Relaxed crystal structures

CsPbCl3 (Pnma), relaxed in r2SCAN:
{"group": "Pnma", "cell": {"a": 8.05, "b": 11.285, "c": 7.832}, "sites": [["Cs", "4c", 0.0514, 0.25, 0.9864], ["Pb", "4b", 0, 0, 0.5], ["Cl", "4c", 0.4889, 0.25, 0.0648], ["Cl", "8d", 0.2927, 0.0343, 0.7051]]}

Cs2PbGeCl6 (R3), relaxed in r2SCAN:
{"group": "R3", "cell": {"a": 7.865, "c": 18.746}, "sites": [["Cs", "3a", 0, 0, 0.257], ["Cs", "3a", 0, 0, 0.7551], ["Pb", "3a", 0, 0, 0.0069], ["Ge", "3a", 0, 0, 0.5114], ["Cl", "9b", 0.2042, 0.3263, 0.0886], ["Cl", "9b", 0.7797, 0.633, 0.9177]]}

Cs2PbGeCl6 (Pc), relaxed in r2SCAN:
{"group": "Pn", "cell": {"a": 7.795, "b": 7.788, "c": 11.05, "beta": 90.08}, "sites": [["Cs", "2a", 0.998, 0.7729, 0.254], ["Cs", "2a", 0.0066, 0.7245, 0.7545], ["Pb", "2a", 0.5056, 0.7532, 0.007], ["Ge", "2a", 0.0159, 0.2489, 0.0087], ["Cl", "2a", 0.0413, 0.2482, 0.232], ["Cl", "2a", 0.2586, 0.4513, 0.9858], ["Cl", "2a", 0.2033, 0.9958, 0.9862], ["Cl", "2a", 0.9607, 0.2524, 0.7502], ["Cl", "2a", 0.7176, 0.0285, 0.0253], ["Cl", "2a", 0.777, 0.5352, 0.0252]]}

CsGeCl3 (R3m), relaxed in r2SCAN:
{"group": "R3m", "cell": {"a": 8.815, "c": 13.437}, "sites": [["Cs", "3a", 0, 0, 0], ["Ge", "3a", 0, 0, 0.6911], ["Cl", "9b", 0.1294, 0.2588, 0.783]]}

Rb2PbGeCl6 (Pc), relaxed in r2SCAN:
{"group": "Pn", "cell": {"a": 7.452, "b": 7.966, "c": 10.812, "beta": 90.01}, "sites": [["Rb", "2a", 0.992, 0.8257, 0.254], ["Rb", "2a", 0.0409, 0.6777, 0.755], ["Pb", "2a", 0.5168, 0.7525, 0.0093], ["Ge", "2a", 0.0337, 0.2448, 0.0065], ["Cl", "2a", 0.1054, 0.2284, 0.2291], ["Cl", "2a", 0.2964, 0.4194, 0.963], ["Cl", "2a", 0.188, 0.9818, 0.9583], ["Cl", "2a", 0.9195, 0.2781, 0.7488], ["Cl", "2a", 0.699, 0.0396, 0.0545], ["Cl", "2a", 0.8149, 0.5651, 0.0513]]}

Rb2PbGeBr6 (Pc), relaxed in r2SCAN:
{"group": "Pn", "cell": {"a": 7.814, "b": 8.24, "c": 11.298, "beta": 89.26}, "sites": [["Rb", "2a", 0.99, 0.8288, 0.254], ["Rb", "2a", 0.041, 0.675, 0.76], ["Pb", "2a", 0.5212, 0.7552, 0.015], ["Ge", "2a", 0.0352, 0.2476, 0.0097], ["Br", "2a", 0.1023, 0.2369, 0.2389], ["Br", "2a", 0.303, 0.4304, 0.9618], ["Br", "2a", 0.1941, 0.9715, 0.9618], ["Br", "2a", 0.9199, 0.2702, 0.7593], ["Br", "2a", 0.7063, 0.0512, 0.0537], ["Br", "2a", 0.8207, 0.5562, 0.0529]]}

Rb2PbGeBr6 (Pc), relaxed in r2SCAN:
{"group": "Pc", "cell": {"a": 11.34, "b": 7.734, "c": 8.466, "beta": 89.42}, "sites": [["Rb", "2a", 0.245, 0.7176, 0.075], ["Rb", "2a", 0.7565, 0.779, 0.9005], ["Pb", "2a", 0.5092, 0.7463, 0.4898], ["Ge", "2a", 0.0149, 0.7674, 0.5198], ["Br", "2a", 0.2384, 0.8472, 0.4716], ["Br", "2a", 0.7539, 0.6543, 0.5085], ["Br", "2a", 0.964, 0.0419, 0.6638], ["Br", "2a", 0.0482, 0.5873, 0.7651], ["Br", "2a", 0.5551, 0.0689, 0.6801], ["Br", "2a", 0.4465, 0.5677, 0.7971]]}

K2PbGeI6 (Pc), relaxed in r2SCAN:
{"group": "Pc", "cell": {"a": 11.881, "b": 8.049, "c": 8.929, "beta": 89.15}, "sites": [["K", "2a", 0.245, 0.707, 0.078], ["K", "2a", 0.7602, 0.7894, 0.871], ["Pb", "2a", 0.514, 0.7442, 0.4775], ["Ge", "2a", 0.0184, 0.774, 0.5123], ["I", "2a", 0.2455, 0.8766, 0.4471], ["I", "2a", 0.7613, 0.6269, 0.5037], ["I", "2a", 0.9548, 0.0621, 0.6534], ["I", "2a", 0.0586, 0.5892, 0.7668], ["I", "2a", 0.5708, 0.0783, 0.661], ["I", "2a", 0.4373, 0.5775, 0.7916]]}

Rb2PbGeBr6 (Pc), relaxed in PBE:
{"group": "Pc", "cell": {"a": 11.414, "b": 7.958, "c": 8.528, "beta": 89.19}, "sites": [["Rb", "2a", 0.245, 0.7244, 0.075], ["Rb", "2a", 0.7557, 0.7717, 0.917], ["Pb", "2a", 0.5088, 0.747, 0.4998], ["Ge", "2a", 0.0129, 0.7669, 0.5271], ["Br", "2a", 0.2388, 0.8467, 0.4747], ["Br", "2a", 0.7553, 0.6549, 0.5198], ["Br", "2a", 0.9624, 0.0347, 0.6759], ["Br", "2a", 0.0486, 0.583, 0.7677], ["Br", "2a", 0.5554, 0.0595, 0.6954], ["Br", "2a", 0.4472, 0.5581, 0.8014]]}

Rb2PbGeBr6 (P21), relaxed in r2SCAN:
{"group": "P2_1", "cell": {"a": 9.341, "b": 4.629, "c": 16.272, "beta": 90.9}, "sites": [["Rb", "2a", 0.4099, 0.25, 0.6743], ["Rb", "2a", 0.9036, 0.2315, 0.8356], ["Pb", "2a", 0.1631, 0.2448, 0.4369], ["Ge", "2a", 0.6587, 0.3332, 0.0679], ["Br", "2a", 0.3075, 0.2361, 0.2845], ["Br", "2a", 0.169, 0.1929, -0.0023], ["Br", "2a", 0.0316, 0.2511, 0.6221], ["Br", "2a", 0.8014, 0.2715, 0.2031], ["Br", "2a", 0.6612, 0.2499, 0.4932], ["Br", "2a", 0.5128, 0.2164, 0.8796]]}

Rb2PbGeBr6 (Pc), relaxed in r2SCAN:
{"group": "Pc", "cell": {"a": 4.521, "b": 13.974, "c": 11.251, "beta": 89.18}, "sites": [["Rb", "2a", 0, 0.2615, 0.25], ["Rb", "2a", 0.4789, 0.7364, 0.2484], ["Pb", "2a", -0.016, -0.0017, 0.0008], ["Ge", "2a", 0.6036, 0.4942, 0.007], ["Br", "2a", -0.0201, 0.9224, 0.2506], ["Br", "2a", 0.4803, 0.1387, 0.0568], ["Br", "2a", 0.483, 0.8556, 0.946], ["Br", "2a", 0.5275, 0.4536, 0.2249], ["Br", "2a", 0.9749, 0.6293, 0.0411], ["Br", "2a", 0.9763, 0.3616, 0.96]]}

Rb2PbGeBr6 (P21), relaxed in r2SCAN:
{"group": "P2_1", "cell": {"a": 11.281, "b": 7.848, "c": 8.396, "beta": 90.13}, "sites": [["Rb", "2a", 0.2524, 0.975, 0.8343], ["Rb", "2a", 0.7639, 0.0283, 0.6706], ["Pb", "2a", 0.5034, -0.0073, 0.2517], ["Ge", "2a", -0.001, 0.0337, 0.2392], ["Br", "2a", 0.231, 0.0945, 0.2308], ["Br", "2a", 0.7483, 0.898, 0.2764], ["Br", "2a", 0.9572, 0.2863, 0.4186], ["Br", "2a", 0.9556, 0.182, 0.98], ["Br", "2a", 0.5566, 0.3065, 0.4462], ["Br", "2a", 0.5541, 0.1784, 0.9413]]}
